Relaxed structures from a DFT study of one Ir atom on free-standing monolayer 1H-WS2 with two S vacancies, one in each face and as close as they can be

They can include metastable forms and reference structures, such as a clean host or a free molecule. Learned potentials proposed many of the starting structures, and made any amorphous part.

A slab (IrS52W27, net moment 3 μB), relaxed in r2SCAN+rVV10:
80
Lattice="14.2655 8.2362 0 -14.2655 8.2362 0 0 0 17" pbc="T T F"
S -4.742 2.737 6.769
S -1.543 2.666 6.796
S 1.54 2.666 6.796
S 4.74 2.737 6.769
S -9.538 5.506 6.778
S -6.346 5.491 6.764
S -3.161 5.471 6.766
S -0.001 5.46 6.778
S 3.159 5.47 6.766
S 6.343 5.491 6.764
S 9.535 5.506 6.778
S -11.187 8.238 6.796
S -7.949 8.237 6.766
S -4.756 8.236 6.762
S -1.585 8.232 6.764
S 1.582 8.232 6.764
S 4.754 8.236 6.762
S 7.947 8.237 6.766
S 11.184 8.238 6.796
S -6.339 10.985 6.764
S -3.159 11 6.766
S -0.001 10.998 6.768
S 3.157 11 6.766
S 6.337 10.985 6.764
S -1.539 13.804 6.796
S 1.537 13.804 6.796
W -3.159 3.642 8.335
W 3.156 3.642 8.335
W -6.339 3.659 8.326
W 6.337 3.659 8.326
W -7.934 6.409 8.329
W -4.752 6.4 8.324
W -1.585 6.398 8.329
W 1.582 6.398 8.329
W 4.75 6.4 8.324
W 7.932 6.409 8.329
W -9.534 9.149 8.335
W 9.532 9.15 8.335
W -6.348 9.15 8.324
W -3.168 9.158 8.323
W -0.001 9.154 8.326
W 3.166 9.158 8.324
W 6.346 9.15 8.324
W -4.75 11.902 8.329
W -1.576 11.917 8.335
W 1.574 11.917 8.335
W 4.748 11.902 8.329
W -1.516 0.874 8.399
W 1.513 0.874 8.399
W -0.002 3.63 8.361
W -11.123 6.421 8.361
W 11.12 6.421 8.361
W -0.001 14.723 8.399
S -4.755 2.744 9.891
S -1.575 2.704 9.925
S 1.572 2.704 9.925
S 4.752 2.744 9.891
S -9.511 5.49 9.9
S -6.341 5.491 9.887
S -3.169 5.481 9.891
S -0.001 5.491 9.9
S 3.167 5.481 9.891
S 6.338 5.491 9.887
S 9.509 5.49 9.9
S -11.138 8.246 9.925
S -7.936 8.239 9.891
S -4.756 8.236 9.882
S -1.587 8.236 9.887
S 1.585 8.236 9.887
S 4.754 8.236 9.882
S 7.933 8.239 9.891
S 11.135 8.246 9.925
S -6.341 10.981 9.887
S -3.164 10.988 9.891
S -0.001 10.983 9.891
S 3.162 10.988 9.891
S 6.339 10.981 9.887
S -1.557 13.757 9.925
S 1.554 13.757 9.925
Ir -0.002 0 10.238
